Relaxed structures: P-4m2 AlInP2(100) [zincblende (110)] on I4/mmm Cs2HgO2(101)

6 cells of AlInP2(100) on 4 of Cs2HgO2(101), with [010] along [1-1-1]; the film is strained by +1.1% and −3.9% in the plane and +1.2% along its normal. The learned potential PET-MAD placed the film on the substrate, for up to three pairs of terminations. DFT then relaxed up to 6 Å on each side of the interface, with the rest of the substrate held and the rest of the film rigid, and the same atoms of each slab alone.

The interface (30 Al, 40 Cs, 20 Hg, 30 In, 40 O and 60 P atoms), relaxed in r2SCAN+rVV10:
220
Lattice="2.1788 7.6083 0 -15.2519 7.6083 0 0 0 56" pbc="T T F"
Cs 0.001 0.507 7.614
Cs -10.894 8.116 7.614
Cs -6.536 8.116 7.614
Cs -2.178 8.116 7.614
O -4.353 3.069 8.652
O 0.005 3.069 8.652
O -10.89 10.677 8.652
O -6.532 10.677 8.652
Hg -8.716 5 8.921
Hg -4.359 5 8.921
Hg -0.001 5 8.921
Hg -10.895 12.608 8.921
O -13.08 6.955 9.266
O -8.722 6.955 9.266
O -4.364 6.955 9.266
O -0.006 6.955 9.266
Cs -2.183 2.128 10.433
Cs -13.077 9.737 10.433
Cs -8.72 9.737 10.433
Cs -4.362 9.737 10.433
Cs -10.896 6.685 11.727
Cs -6.539 6.685 11.727
Cs -2.181 6.685 11.727
Cs -13.075 14.294 11.727
O 0 1.843 12.622
O -10.894 9.452 12.622
O -6.537 9.452 12.622
O -2.179 9.452 12.622
Hg -4.358 3.744 13.19
Hg 0 3.744 13.19
Hg -10.894 11.352 13.19
Hg -6.537 11.352 13.19
O -8.715 5.644 13.758
O -4.358 5.644 13.758
O 0 5.644 13.758
O -10.894 13.252 13.758
Cs -13.073 8.432 14.591
Cs -8.715 8.432 14.591
Cs -4.358 8.432 14.591
Cs 0 8.432 14.591
Cs -6.537 5.416 15.964
Cs -2.179 5.416 15.964
Cs -13.073 13.025 15.964
Cs -8.715 13.025 15.964
O 0 0.596 16.797
O -10.894 8.204 16.797
O -6.537 8.204 16.797
O -2.179 8.204 16.797
Hg -4.358 2.496 17.365
Hg 0 2.496 17.365
Hg -10.894 10.104 17.365
Hg -6.537 10.104 17.365
O -8.715 4.396 17.933
O -4.358 4.396 17.933
O 0 4.396 17.933
O -10.894 12.005 17.933
Cs -13.073 7.184 18.767
Cs -8.715 7.184 18.767
Cs -4.358 7.184 18.767
Cs 0 7.184 18.767
Cs -6.537 4.168 20.139
Cs -2.179 4.168 20.139
Cs -13.073 11.777 20.139
Cs -8.715 11.777 20.139
O -10.894 6.956 20.973
O -6.537 6.956 20.973
O -2.179 6.956 20.973
O -13.073 14.564 20.973
Hg 0 1.248 21.541
Hg -10.894 8.856 21.541
Hg -6.537 8.856 21.541
Hg -2.179 8.856 21.541
O -4.357 3.155 21.997
O 0.091 3.131 22.094
O -6.65 10.746 22.093
O -10.881 10.723 22.167
Cs -4.361 5.893 22.919
Cs -0.003 5.888 22.96
Cs -8.732 5.96 23.017
Cs -10.892 13.568 23.028
Cs -4.393 10.431 24.136
Cs -2.175 2.72 24.165
Cs -13.064 10.391 24.347
Cs -8.726 10.577 24.357
O -2.186 5.491 25.169
O -6.509 5.614 25.2
O -13.053 13.088 25.434
Hg -2.23 7.44 25.54
O -10.878 5.976 25.582
Hg -6.553 7.555 25.591
Hg -13.076 15.053 25.743
O -2.258 9.366 25.767
O -6.635 9.488 25.829
O 0.011 1.778 25.926
Cs -4.366 4.327 26.726
Hg -10.783 7.602 26.673
Cs -0.188 4.404 26.927
Cs -8.492 4.41 27.004
Cs -10.931 12.26 27.276
O -10.73 9.283 27.779
P -14.378 7.944 29.737
In -9.958 9.03 29.692
P -8.916 6.741 29.789
P -2.391 9.328 29.77
P -7.896 10.492 29.808
P -3.501 5.505 29.865
P -13.365 11.795 29.858
In -4.262 7.811 30.325
In 0.089 2.57 30.369
In 1.187 6.481 30.401
In -8.535 12.784 30.389
In -5.357 3.958 30.463
P -11.49 9.299 31.801
Al -7.945 6.544 31.902
Al -13.312 7.776 31.876
Al -1.398 9.066 31.914
Al -6.901 10.289 31.909
Al -12.239 11.515 31.918
P -10.469 13.131 31.939
P -1.757 3.002 31.975
P -7.267 4.28 31.992
Al -2.449 5.252 31.954
P -0.671 6.835 31.997
P -6.114 8.079 31.959
In -10.114 9.081 33.921
In -0.248 2.735 34.016
In -5.733 4.016 34.001
P -3.674 5.502 33.988
In 0.856 6.549 34.02
P -9.119 6.781 33.982
In -4.628 7.82 33.998
P -14.529 8.038 33.952
P -2.583 9.316 33.98
P -8.048 10.561 33.992
P -13.454 11.835 33.969
In -8.98 12.883 33.995
P -1.757 3.006 36.009
P -7.204 4.274 36.009
Al -2.459 5.236 36.007
Al -7.906 6.504 36.007
P -0.668 6.81 36.009
Al -13.353 7.772 36.007
P -6.115 8.078 36.009
Al -1.369 9.04 36.007
P -11.562 9.346 36.009
Al -6.816 10.308 36.007
Al -12.264 11.576 36.007
P -10.473 13.15 36.009
In -0.274 2.734 38.032
In -5.721 4.002 38.032
P -3.678 5.495 38.03
In 0.815 6.538 38.032
P -9.125 6.763 38.03
In -4.632 7.806 38.032
P -14.573 8.031 38.03
In -10.079 9.074 38.032
P -2.589 9.299 38.03
P -8.036 10.567 38.03
P -13.483 11.835 38.03
In -8.989 12.879 38.032
P -1.757 3.006 40.055
P -7.204 4.274 40.055
Al -2.459 5.236 40.053
Al -7.906 6.504 40.053
P -0.668 6.81 40.055
Al -13.353 7.772 40.053
P -6.115 8.078 40.055
Al -1.369 9.04 40.053
P -11.562 9.346 40.055
Al -6.816 10.308 40.053
Al -12.264 11.576 40.053
P -10.473 13.15 40.055
In -0.274 2.734 42.079
In -5.721 4.002 42.079
P -3.678 5.495 42.077
In 0.815 6.538 42.079
P -9.125 6.763 42.077
In -4.632 7.806 42.079
P -14.573 8.031 42.077
In -10.079 9.074 42.079
P -2.589 9.299 42.077
P -8.036 10.567 42.077
P -13.483 11.835 42.077
In -8.989 12.879 42.079
P -1.73 2.986 44.133
P -7.177 4.254 44.133
Al -2.441 5.223 44.069
Al -7.889 6.491 44.069
P -0.641 6.79 44.133
Al -13.336 7.759 44.069
P -6.088 8.058 44.133
Al -1.352 9.027 44.069
P -11.535 9.326 44.133
Al -6.799 10.295 44.069
Al -12.246 11.563 44.069
P -10.446 13.13 44.133
P -3.703 5.493 46.065
P -9.15 6.761 46.065
P -14.597 8.029 46.065
P -2.613 9.297 46.065
P -8.06 10.565 46.065
P -13.507 11.833 46.065
In -0.294 2.725 46.243
In -5.742 3.993 46.243
In 0.795 6.529 46.243
In -4.652 7.797 46.243
In -10.099 9.065 46.243
In -9.01 12.869 46.243
Al -2.094 5.139 47.719
Al -7.541 6.407 47.719
Al -12.989 7.675 47.719
Al -1.005 8.943 47.719
Al -6.452 10.211 47.719
Al -11.899 11.479 47.719
P -1.646 2.966 48.408
P -7.093 4.234 48.408
P -0.556 6.77 48.408
P -6.003 8.038 48.408
P -11.45 9.306 48.408
P -10.361 13.111 48.408

The strained slab of P-4m2 AlInP2(100) [zincblende (110)] alone (30 Al, 30 In and 60 P atoms), relaxed in r2SCAN+rVV10:
120
Lattice="2.1788 7.6083 0 -15.2519 7.6083 0 0 0 32" pbc="T T F"
P -3.501 5.467 6.677
P -8.948 6.735 6.676
P -14.396 8.003 6.677
P -2.412 9.271 6.677
P -7.859 10.539 6.676
P -13.306 11.807 6.677
In 0.098 2.665 7.248
In -5.349 3.934 7.249
In 1.187 6.469 7.248
In -4.26 7.738 7.248
In -9.707 9.006 7.248
In -8.618 12.81 7.248
Al -2.484 5.239 8.8
Al -7.931 6.507 8.8
Al -13.378 7.774 8.8
Al -1.394 9.043 8.8
Al -6.842 10.311 8.8
Al -12.289 11.579 8.8
P -1.768 3.002 8.863
P -7.216 4.27 8.863
P -0.679 6.806 8.863
P -6.126 8.074 8.863
P -11.573 9.342 8.863
P -10.484 13.146 8.863
In -0.279 2.745 10.908
In -5.726 4.013 10.908
P -3.677 5.504 10.873
In 0.811 6.549 10.908
P -9.124 6.772 10.873
In -4.636 7.817 10.908
P -14.571 8.04 10.873
In -10.083 9.085 10.908
P -2.587 9.308 10.873
P -8.034 10.576 10.873
P -13.481 11.844 10.873
In -8.994 12.889 10.908
P -1.78 3.006 12.911
P -7.227 4.274 12.911
Al -2.481 5.236 12.909
Al -7.928 6.503 12.909
P -0.69 6.81 12.911
Al -13.375 7.772 12.909
P -6.138 8.078 12.911
Al -1.392 9.04 12.909
P -11.585 9.346 12.911
Al -6.839 10.308 12.909
Al -12.286 11.576 12.909
P -10.495 13.15 12.911
In -0.297 2.734 14.935
In -5.744 4.002 14.935
P -3.701 5.494 14.933
In 0.793 6.538 14.935
P -9.148 6.762 14.933
In -4.654 7.806 14.935
P -14.595 8.03 14.933
In -10.101 9.074 14.935
P -2.611 9.299 14.933
P -8.059 10.566 14.933
P -13.506 11.835 14.933
In -9.012 12.878 14.935
P -1.78 3.006 16.958
P -7.227 4.274 16.958
Al -2.481 5.236 16.956
Al -7.928 6.503 16.956
P -0.69 6.81 16.958
Al -13.375 7.772 16.956
P -6.138 8.078 16.958
Al -1.392 9.04 16.956
P -11.585 9.346 16.958
Al -6.839 10.308 16.956
Al -12.286 11.576 16.956
P -10.495 13.15 16.958
In -0.297 2.734 18.982
In -5.744 4.002 18.982
P -3.701 5.494 18.979
In 0.793 6.538 18.982
P -9.148 6.762 18.979
In -4.654 7.806 18.982
P -14.595 8.03 18.979
In -10.101 9.074 18.982
P -2.611 9.299 18.979
P -8.059 10.566 18.979
P -13.506 11.835 18.979
In -9.012 12.878 18.982
P -1.753 2.986 21.035
P -7.2 4.254 21.035
Al -2.464 5.222 20.972
Al -7.911 6.49 20.972
P -0.663 6.79 21.035
Al -13.358 7.758 20.972
P -6.111 8.058 21.035
Al -1.375 9.026 20.972
P -11.558 9.326 21.035
Al -6.822 10.294 20.972
Al -12.269 11.562 20.972
P -10.468 13.13 21.035
P -3.725 5.493 22.968
P -9.172 6.761 22.968
P -14.619 8.029 22.968
P -2.636 9.297 22.968
P -8.083 10.565 22.968
P -13.53 11.833 22.968
In -0.317 2.724 23.145
In -5.764 3.992 23.145
In 0.772 6.529 23.145
In -4.675 7.797 23.145
In -10.122 9.065 23.145
In -9.032 12.869 23.145
Al -2.117 5.138 24.622
Al -7.564 6.406 24.622
Al -13.011 7.674 24.622
Al -1.027 8.943 24.622
Al -6.475 10.21 24.622
Al -11.922 11.479 24.622
P -1.668 2.966 25.311
P -7.115 4.234 25.311
P -0.579 6.77 25.311
P -6.026 8.038 25.311
P -11.473 9.306 25.311
P -10.383 13.11 25.311

The interface (30 Al, 40 Cs, 20 Hg, 30 In, 40 O and 60 P atoms), relaxed in r2SCAN+rVV10:
220
Lattice="2.1788 7.6083 0 -15.2519 7.6083 0 0 0 56" pbc="T T F"
Cs 0.001 0.507 7.408
Cs -10.894 8.116 7.408
Cs -6.536 8.116 7.408
Cs -2.178 8.116 7.408
O -4.353 3.069 8.446
O 0.005 3.069 8.446
O -10.89 10.677 8.446
O -6.532 10.677 8.446
Hg -8.716 5 8.715
Hg -4.359 5 8.715
Hg -0.001 5 8.715
Hg -10.895 12.608 8.715
O -13.08 6.955 9.061
O -8.722 6.955 9.061
O -4.364 6.955 9.061
O -0.006 6.955 9.061
Cs -2.183 2.128 10.228
Cs -13.077 9.737 10.228
Cs -8.72 9.737 10.228
Cs -4.362 9.737 10.228
Cs -10.896 6.685 11.521
Cs -6.539 6.685 11.521
Cs -2.181 6.685 11.521
Cs -13.075 14.294 11.521
O 0 1.843 12.416
O -10.894 9.452 12.416
O -6.537 9.452 12.416
O -2.179 9.452 12.416
Hg -4.358 3.744 12.984
Hg 0 3.744 12.984
Hg -10.894 11.352 12.984
Hg -6.537 11.352 12.984
O -8.715 5.644 13.552
O -4.358 5.644 13.552
O 0 5.644 13.552
O -10.894 13.252 13.552
Cs -13.073 8.432 14.386
Cs -8.715 8.432 14.386
Cs -4.358 8.432 14.386
Cs 0 8.432 14.386
Cs -6.537 5.416 15.758
Cs -2.179 5.416 15.758
Cs -13.073 13.025 15.758
Cs -8.715 13.025 15.758
O 0 0.596 16.592
O -10.894 8.204 16.592
O -6.537 8.204 16.592
O -2.179 8.204 16.592
Hg -4.358 2.496 17.16
Hg 0 2.496 17.16
Hg -10.894 10.104 17.16
Hg -6.537 10.104 17.16
O -8.715 4.396 17.728
O -4.358 4.396 17.728
O 0 4.396 17.728
O -10.894 12.005 17.728
Cs -13.073 7.184 18.561
Cs -8.715 7.184 18.561
Cs -4.358 7.184 18.561
Cs 0 7.184 18.561
Cs -6.537 4.168 19.934
Cs -2.179 4.168 19.934
Cs -13.073 11.777 19.934
Cs -8.715 11.777 19.934
O -10.894 6.956 20.767
O -6.537 6.956 20.767
O -2.179 6.956 20.767
O -13.073 14.564 20.767
Hg 0 1.248 21.335
Hg -10.894 8.856 21.335
Hg -6.537 8.856 21.335
Hg -2.179 8.856 21.335
O -4.361 3.143 21.848
O -0.001 3.146 21.834
O -10.893 10.754 21.837
O -6.534 10.751 21.849
Cs -8.73 5.91 22.801
Cs -4.36 5.926 22.764
Cs 0.009 5.911 22.789
Cs -10.899 13.503 22.819
Cs -2.168 2.864 24.037
Cs -13.068 10.437 24.066
Cs -8.729 10.449 24.09
Cs -4.369 10.472 24.062
O -6.558 5.68 25.102
O -2.154 5.701 25.095
O -13.066 13.166 25.22
O -10.909 5.544 25.255
Hg -6.552 7.618 25.519
Hg -2.157 7.641 25.5
Hg -13.077 15.12 25.533
Hg -10.912 7.499 25.564
O -0.011 1.839 25.739
O -10.915 9.435 25.769
O -2.165 9.564 25.819
O -6.547 9.537 25.857
Cs -4.358 4.61 26.708
Cs -0.075 4.438 26.803
Cs -8.63 4.485 26.879
Cs -10.911 11.97 26.943
P 0.13 2.154 29.925
P 1.251 5.933 29.944
P -4.236 7.175 29.906
P -9.693 8.481 29.901
P -5.341 3.405 29.97
P -8.573 12.282 29.97
Al -14.669 7.593 30.634
Al -2.705 8.817 30.6
Al -8.149 10.083 30.639
Al -3.805 5.027 30.703
Al -9.243 6.334 30.677
Al -13.593 11.367 30.691
In -1.209 2.363 32.11
In -6.674 3.636 32.141
In -0.116 6.181 32.114
In -5.558 7.435 32.102
In -11.001 8.705 32.106
In -9.93 12.522 32.136
P -2.161 4.674 32.311
P -7.618 5.952 32.304
P -13.066 7.225 32.291
P -1.094 8.484 32.268
P -6.535 9.737 32.292
P -11.964 11.01 32.314
P 0.211 2.114 34.234
P -5.229 3.38 34.239
P 1.306 5.92 34.232
P -4.143 7.188 34.23
P -9.592 8.456 34.235
P -8.494 12.257 34.238
Al -3.426 4.948 34.306
Al -8.873 6.219 34.305
Al -14.319 7.485 34.3
Al -2.332 8.746 34.292
Al -7.784 10.013 34.301
Al -13.235 11.285 34.307
In -1.233 2.374 36.301
In -6.681 3.642 36.301
P -2.187 4.685 36.299
P -7.634 5.953 36.299
In -0.144 6.178 36.301
P -13.081 7.221 36.299
In -5.591 7.446 36.301
P -1.097 8.489 36.299
In -11.038 8.714 36.301
P -6.544 9.757 36.299
P -11.992 11.025 36.299
In -9.949 12.518 36.301
P 0.25 2.102 38.324
P -5.197 3.37 38.324
Al -3.406 4.944 38.322
P 1.339 5.906 38.324
Al -8.854 6.212 38.322
P -4.108 7.174 38.324
Al -14.301 7.48 38.322
P -9.555 8.442 38.324
Al -2.317 8.748 38.322
Al -7.764 10.016 38.322
Al -13.211 11.284 38.322
P -8.465 12.246 38.324
In -1.233 2.374 40.347
In -6.681 3.642 40.347
P -2.187 4.685 40.345
P -7.634 5.953 40.345
In -0.144 6.178 40.347
P -13.081 7.221 40.345
In -5.591 7.446 40.347
P -1.097 8.489 40.345
In -11.038 8.714 40.347
P -6.544 9.757 40.345
P -11.992 11.025 40.345
In -9.949 12.518 40.347
P 0.25 2.102 42.37
P -5.197 3.37 42.37
Al -3.406 4.944 42.368
P 1.339 5.906 42.37
Al -8.854 6.212 42.368
P -4.108 7.174 42.37
Al -14.301 7.48 42.368
P -9.555 8.442 42.37
Al -2.317 8.748 42.368
Al -7.764 10.016 42.368
Al -13.211 11.284 42.368
P -8.465 12.246 42.37
In -1.257 2.363 44.357
In -6.704 3.631 44.357
P -2.216 4.676 44.408
P -7.663 5.944 44.408
In -0.168 6.167 44.357
P -13.111 7.213 44.408
In -5.615 7.435 44.357
P -1.127 8.481 44.408
In -11.062 8.704 44.357
P -6.574 9.749 44.408
P -12.021 11.017 44.408
In -9.973 12.508 44.357
P 0.227 2.119 46.41
P -5.221 3.387 46.41
P 1.316 5.923 46.41
P -4.131 7.191 46.41
P -9.578 8.459 46.41
P -8.489 12.263 46.41
Al -3.426 4.96 46.469
Al -8.873 6.228 46.469
Al -14.32 7.496 46.469
Al -2.336 8.764 46.469
Al -7.784 10.032 46.469
Al -13.231 11.3 46.469
In -1.653 2.454 48.007
In -7.1 3.722 48.007
In -0.564 6.258 48.007
In -6.011 7.526 48.007
In -11.458 8.794 48.007
In -10.369 12.598 48.007
P -2.401 4.724 48.593
P -7.848 5.992 48.593
P -13.296 7.26 48.593
P -1.312 8.528 48.593
P -6.759 9.796 48.593
P -12.206 11.064 48.593

The strained slab of P-4m2 AlInP2(100) [zincblende (110)] alone (30 Al, 30 In and 60 P atoms), relaxed in r2SCAN+rVV10:
120
Lattice="2.1788 7.6083 0 -15.2519 7.6083 0 0 0 32" pbc="T T F"
P 0.123 2.133 6.689
P -5.323 3.401 6.69
P 1.213 5.937 6.69
P -4.234 7.206 6.69
P -9.681 8.473 6.69
P -8.591 12.277 6.69
Al -3.782 5.032 7.379
Al -9.229 6.3 7.378
Al -14.677 7.569 7.379
Al -2.692 8.836 7.378
Al -8.139 10.104 7.379
Al -13.587 11.373 7.379
In -1.221 2.373 8.854
In -6.668 3.641 8.854
In -0.132 6.177 8.854
In -5.579 7.445 8.854
In -11.026 8.713 8.854
In -9.936 12.517 8.854
P -2.172 4.676 9.03
P -7.619 5.944 9.03
P -13.065 7.212 9.03
P -1.082 8.481 9.03
P -6.529 9.748 9.03
P -11.976 11.017 9.03
P 0.214 2.111 10.964
P -5.233 3.379 10.964
Al -3.433 4.948 11.026
P 1.304 5.915 10.964
Al -8.88 6.215 11.026
P -4.143 7.184 10.964
Al -14.327 7.484 11.026
P -9.59 8.452 10.964
Al -2.344 8.752 11.026
Al -7.791 10.02 11.026
Al -13.238 11.288 11.026
P -8.501 12.256 10.964
In -1.24 2.364 13.019
In -6.687 3.632 13.019
P -2.194 4.675 13.017
P -7.641 5.943 13.017
In -0.151 6.168 13.019
P -13.088 7.211 13.017
In -5.598 7.436 13.019
P -1.104 8.479 13.017
In -11.045 8.704 13.019
P -6.551 9.747 13.017
P -11.998 11.015 13.017
In -9.956 12.508 13.019
P 0.243 2.092 15.042
P -5.204 3.36 15.042
Al -3.413 4.934 15.04
P 1.333 5.896 15.042
Al -8.86 6.202 15.04
P -4.114 7.164 15.042
Al -14.307 7.47 15.04
P -9.562 8.432 15.042
Al -2.324 8.738 15.04
Al -7.771 10.006 15.04
Al -13.218 11.274 15.04
P -8.472 12.236 15.042
In -1.24 2.364 17.065
In -6.687 3.632 17.065
P -2.194 4.675 17.063
P -7.641 5.943 17.063
In -0.151 6.168 17.065
P -13.088 7.211 17.063
In -5.598 7.436 17.065
P -1.104 8.479 17.063
In -11.045 8.704 17.065
P -6.551 9.747 17.063
P -11.998 11.015 17.063
In -9.956 12.508 17.065
P 0.243 2.092 19.088
P -5.204 3.36 19.088
Al -3.413 4.934 19.087
P 1.333 5.896 19.088
Al -8.86 6.202 19.087
P -4.114 7.164 19.088
Al -14.307 7.47 19.087
P -9.562 8.432 19.088
Al -2.324 8.738 19.087
Al -7.771 10.006 19.087
Al -13.218 11.274 19.087
P -8.472 12.236 19.088
In -1.264 2.353 21.075
In -6.711 3.621 21.075
P -2.223 4.666 21.126
P -7.67 5.934 21.126
In -0.175 6.157 21.075
P -13.117 7.203 21.126
In -5.622 7.425 21.075
P -1.134 8.47 21.126
In -11.069 8.693 21.075
P -6.581 9.739 21.126
P -12.028 11.007 21.126
In -9.979 12.498 21.075
P 0.22 2.109 23.128
P -5.227 3.377 23.128
P 1.309 5.913 23.128
P -4.138 7.181 23.128
P -9.585 8.449 23.128
P -8.496 12.253 23.128
Al -3.433 4.95 23.187
Al -8.88 6.218 23.187
Al -14.327 7.486 23.187
Al -2.343 8.754 23.187
Al -7.79 10.022 23.187
Al -13.237 11.29 23.187
In -1.66 2.444 24.725
In -7.107 3.712 24.725
In -0.571 6.248 24.725
In -6.018 7.516 24.725
In -11.465 8.784 24.725
In -10.375 12.588 24.725
P -2.408 4.713 25.311
P -7.855 5.981 25.311
P -13.302 7.25 25.311
P -1.319 8.518 25.311
P -6.766 9.786 25.311
P -12.213 11.054 25.311
